Relaxed surfaces of Y2CrO6 (C2/c)

Miller indices refer to the conventional cell with roughly a = 13.3 Å, b = 4.3 Å, c = 8.1 Å, beta = 108.2°. A slab's termination, or an adsorbate's site, needn't be the most stable one. Unless it was free, the lattice is the bulk crystal's, which may come from another functional.

A (310) slab (6 Cr, 36 O and 12 Y atoms), relaxed in r2SCAN with the first 20 atoms held:
54
Lattice="8.1081 0 0 2.1096 9.0387 0 0 0 24.269" pbc="T T F"
O 4.149 7.104 10.595
O 6.069 1.935 10.662
O 6.134 5.281 11.207
O 0.706 0.704 11.327
O 3.349 0.717 11.314
O 2.08 5.467 11.389
O 2.015 3.008 11.707
Cr 2.027 1.414 12.005
Y 8.148 4.597 12.024
Y 4.094 4.668 12.093
Y 2.07 7.534 12.245
Y 6.124 7.463 12.176
Cr 6.081 1.679 12.264
O 6.093 0.084 12.562
O 7.403 2.388 12.942
O 8.138 6.664 12.88
O 4.76 2.376 12.955
O 4.084 6.851 13.062
O 2.039 1.158 13.607
O 6.069 5.027 13.674
O 8.378 8.415 7.648
O 6.129 2.388 8.275
O 5.371 6.428 8.297
O 2.774 6.24 8.413
O 3.833 8.698 8.451
O 2.09 2.305 8.664
Cr 4.039 7.152 8.929
O 8.136 6.045 8.985
Y 8.123 1.498 9.106
Y 4.182 1.662 9.15
Cr 8.206 7.707 9.059
Y 6.198 4.44 9.183
Y 2.008 4.37 9.385
O 6.848 8.338 9.797
O 4.123 3.773 9.946
O 8.114 3.566 9.979
O 9.473 8.225 10.002
O 8.853 3.906 14.267
O 6.094 8.358 14.323
O 2.104 8.565 14.29
O 3.37 3.793 14.472
Y 8.209 7.762 14.884
Y 3.926 1.43 15.119
Y 4.02 7.692 15.086
Y 8.093 1.595 15.163
Cr 2.012 4.425 15.21
Cr 6.178 4.979 15.34
O 2.082 6.086 15.284
O 6.018 0.788 15.605
O 6.385 3.433 15.818
O 7.443 5.892 15.856
O 1.979 0.705 15.994
O 4.846 5.704 15.972
O 1.84 3.716 16.621

A (310) slab (6 Cr, 36 O and 12 Y atoms), relaxed in r2SCAN with the first 35 atoms held:
54
Lattice="8.1081 0 0 2.1096 9.0387 0 0 0 24.269" pbc="T T F"
O 8.378 8.415 6.398
O 6.129 2.388 7.025
O 5.371 6.428 7.047
O 2.774 6.24 7.163
O 3.833 8.698 7.201
O 2.09 2.305 7.414
O 8.136 6.045 7.735
Cr 4.039 7.152 7.679
Cr 8.206 7.707 7.809
Y 8.123 1.498 7.856
Y 4.182 1.662 7.9
Y 6.198 4.44 7.933
Y 2.008 4.37 8.135
O 6.848 8.338 8.547
O 8.114 3.566 8.729
O 4.123 3.773 8.696
O 9.473 8.225 8.752
O 4.149 7.104 9.345
O 6.069 1.935 9.412
O 6.134 5.281 9.957
O 0.706 0.704 10.077
O 3.349 0.717 10.064
O 2.08 5.467 10.139
O 2.015 3.008 10.457
Cr 2.027 1.414 10.755
Y 8.148 4.597 10.774
Y 4.094 4.668 10.843
Y 6.124 7.463 10.926
Cr 6.081 1.679 11.014
Y 2.07 7.534 10.995
O 6.093 0.084 11.312
O 8.138 6.664 11.63
O 4.76 2.376 11.705
O 7.403 2.388 11.692
O 4.084 6.851 11.812
O 2.027 1.214 12.36
O 6.107 4.991 12.578
O 8.859 3.914 13.025
O 2.109 8.558 13.043
O 6.085 8.356 13.068
O 3.384 3.816 13.187
Y 8.206 7.767 13.637
Y 3.909 1.423 13.867
Y 8.098 1.596 13.922
Y 4.022 7.661 13.855
Cr 2.033 4.424 13.953
O 2.095 6.085 14.044
Cr 6.221 4.988 14.228
O 6.009 0.805 14.33
O 1.976 0.681 14.742
O 6.477 3.456 14.73
O 7.468 5.951 14.711
O 4.863 5.701 14.827
O 1.894 3.688 15.354

A (310) slab with H added as an adsorbate (6 Cr, 1 H, 36 O and 12 Y atoms, net moment 1 μB), relaxed in r2SCAN with the first 35 atoms held:
55
Lattice="8.1081 0 0 2.1096 9.0387 0 0 0 24.269" pbc="T T F"
O 8.378 8.415 6.398
O 6.129 2.388 7.025
O 5.371 6.428 7.047
O 2.774 6.24 7.163
O 3.833 8.698 7.201
O 2.09 2.305 7.414
O 8.136 6.045 7.735
Cr 4.039 7.152 7.679
Cr 8.206 7.707 7.809
Y 8.123 1.498 7.856
Y 4.182 1.662 7.9
Y 6.198 4.44 7.933
Y 2.008 4.37 8.135
O 6.848 8.338 8.547
O 8.114 3.566 8.729
O 4.123 3.773 8.696
O 9.473 8.225 8.752
O 4.149 7.104 9.345
O 6.069 1.935 9.412
O 6.134 5.281 9.957
O 0.706 0.704 10.077
O 3.349 0.717 10.064
O 2.08 5.467 10.139
O 2.015 3.008 10.457
Cr 2.027 1.414 10.755
Y 8.148 4.597 10.774
Y 4.094 4.668 10.843
Y 6.124 7.463 10.926
Cr 6.081 1.679 11.014
Y 2.07 7.534 10.995
O 6.093 0.084 11.312
O 8.138 6.664 11.63
O 4.76 2.376 11.705
O 7.403 2.388 11.692
O 4.084 6.851 11.812
O 2.01 1.238 12.441
O 6.117 5.042 12.632
O 8.871 3.963 13.048
O 6.07 8.341 13.11
O 2.137 8.534 13.11
O 3.401 3.854 13.214
Y 8.209 7.774 13.606
Y 3.996 1.483 13.672
Y 8.024 1.674 13.752
Y 4.035 7.592 13.809
Cr 2.044 4.419 13.994
O 2.119 6.072 14.141
O 6.012 0.862 14.229
Cr 6.246 5.017 14.27
O 6.518 3.475 14.745
O 7.485 5.989 14.756
O 2.012 0.695 14.938
O 4.879 5.715 14.886
O 1.897 3.617 15.367
H 2.031 0.851 15.888

A (310) slab with H added as an adsorbate (6 Cr, 1 H, 36 O and 12 Y atoms, net moment 1 μB), relaxed in r2SCAN with the first 35 atoms held:
55
Lattice="8.1081 0 0 2.1096 9.0387 0 0 0 24.269" pbc="T T F"
O 8.378 8.415 6.398
O 6.129 2.388 7.025
O 5.371 6.428 7.047
O 2.774 6.24 7.163
O 3.833 8.698 7.201
O 2.09 2.305 7.414
O 8.136 6.045 7.735
Cr 4.039 7.152 7.679
Cr 8.206 7.707 7.809
Y 8.123 1.498 7.856
Y 4.182 1.662 7.9
Y 6.198 4.44 7.933
Y 2.008 4.37 8.135
O 6.848 8.338 8.547
O 8.114 3.566 8.729
O 4.123 3.773 8.696
O 9.473 8.225 8.752
O 4.149 7.104 9.345
O 6.069 1.935 9.412
O 6.134 5.281 9.957
O 0.706 0.704 10.077
O 3.349 0.717 10.064
O 2.08 5.467 10.139
O 2.015 3.008 10.457
Cr 2.027 1.414 10.755
Y 8.148 4.597 10.774
Y 4.094 4.668 10.843
Y 6.124 7.463 10.926
Cr 6.081 1.679 11.014
Y 2.07 7.534 10.995
O 6.093 0.084 11.312
O 8.138 6.664 11.63
O 4.76 2.376 11.705
O 7.403 2.388 11.692
O 4.084 6.851 11.812
O 1.984 1.305 12.477
O 6.194 4.926 12.692
O 3.421 4.066 12.983
O 8.896 4.058 12.98
O 6.101 8.23 13.164
O 2.062 8.389 13.162
Y 8.181 7.564 13.667
Y 3.662 1.256 13.881
Y 8.359 1.474 13.851
Cr 2.106 4.313 13.913
Y 4 7.372 13.918
Cr 6.327 4.797 14.319
O 2.125 5.896 14.435
O 5.914 0.661 14.613
O 6.707 3.246 14.738
O 1.95 0.336 14.833
O 4.929 5.383 14.949
O 7.496 5.838 14.858
O 2.101 3.057 14.986
H 6.032 1.146 15.436

A (310) slab (6 Cr, 36 O and 12 Y atoms), relaxed in HSE06+D4 with the first 35 atoms held:
54
Lattice="8.1081 0 0 2.1096 9.0387 0 0 0 24.269" pbc="T T F"
O 8.378 8.415 6.398
O 6.129 2.388 7.025
O 5.371 6.428 7.047
O 2.774 6.24 7.163
O 3.833 8.698 7.201
O 2.09 2.305 7.414
O 8.136 6.045 7.735
Cr 4.039 7.152 7.679
Cr 8.206 7.707 7.809
Y 8.123 1.498 7.856
Y 4.182 1.662 7.9
Y 6.198 4.44 7.933
Y 2.008 4.37 8.135
O 6.848 8.338 8.547
O 8.114 3.566 8.729
O 4.123 3.773 8.696
O 9.473 8.225 8.752
O 4.149 7.104 9.345
O 6.069 1.935 9.412
O 6.134 5.281 9.957
O 0.706 0.704 10.077
O 3.349 0.717 10.064
O 2.08 5.467 10.139
O 2.015 3.008 10.457
Cr 2.027 1.414 10.755
Y 8.148 4.597 10.774
Y 4.094 4.668 10.843
Y 6.124 7.463 10.926
Cr 6.081 1.679 11.014
Y 2.07 7.534 10.995
O 6.093 0.084 11.312
O 8.138 6.664 11.63
O 4.76 2.376 11.705
O 7.403 2.388 11.692
O 4.084 6.851 11.812
O 2.027 1.216 12.335
O 6.105 4.989 12.573
O 8.87 3.9 13.019
O 6.084 8.358 13.045
O 2.106 8.551 13.028
O 3.373 3.813 13.155
Y 8.201 7.765 13.612
Y 3.91 1.403 13.839
Y 4.02 7.657 13.832
Y 8.087 1.567 13.89
Cr 2.04 4.424 13.919
O 2.096 6.069 13.986
Cr 6.217 5.001 14.205
O 6.008 0.802 14.299
O 1.974 0.676 14.701
O 6.46 3.493 14.714
O 7.454 5.961 14.676
O 4.871 5.713 14.794
O 1.929 3.733 15.323

A (310) slab with H added as an adsorbate (6 Cr, 1 H, 36 O and 12 Y atoms, net moment 1 μB), relaxed in HSE06+D4 with the first 35 atoms held:
55
Lattice="8.1081 0 0 2.1096 9.0387 0 0 0 24.269" pbc="T T F"
O 8.378 8.415 6.398
O 6.129 2.388 7.025
O 5.371 6.428 7.047
O 2.774 6.24 7.163
O 3.833 8.698 7.201
O 2.09 2.305 7.414
O 8.136 6.045 7.735
Cr 4.039 7.152 7.679
Cr 8.206 7.707 7.809
Y 8.123 1.498 7.856
Y 4.182 1.662 7.9
Y 6.198 4.44 7.933
Y 2.008 4.37 8.135
O 6.848 8.338 8.547
O 8.114 3.566 8.729
O 4.123 3.773 8.696
O 9.473 8.225 8.752
O 4.149 7.104 9.345
O 6.069 1.935 9.412
O 6.134 5.281 9.957
O 0.706 0.704 10.077
O 3.349 0.717 10.064
O 2.08 5.467 10.139
O 2.015 3.008 10.457
Cr 2.027 1.414 10.755
Y 8.148 4.597 10.774
Y 4.094 4.668 10.843
Y 6.124 7.463 10.926
Cr 6.081 1.679 11.014
Y 2.07 7.534 10.995
O 6.093 0.084 11.312
O 8.138 6.664 11.63
O 4.76 2.376 11.705
O 7.403 2.388 11.692
O 4.084 6.851 11.812
O 1.991 1.266 12.486
O 6.151 5.002 12.645
O 8.889 3.964 13.021
O 3.409 3.87 13.113
O 6.066 8.322 13.096
O 2.126 8.485 13.115
Y 8.191 7.77 13.598
Y 3.931 1.44 13.663
Y 8.076 1.611 13.734
Y 4.033 7.534 13.8
Cr 2.077 4.373 13.934
O 6.004 0.868 14.157
O 2.15 5.997 14.16
Cr 6.281 5.002 14.265
O 7.486 6.002 14.743
O 6.581 3.498 14.763
O 4.91 5.672 14.863
O 2.007 0.589 14.963
O 1.99 3.498 15.254
H 2.035 0.712 15.913
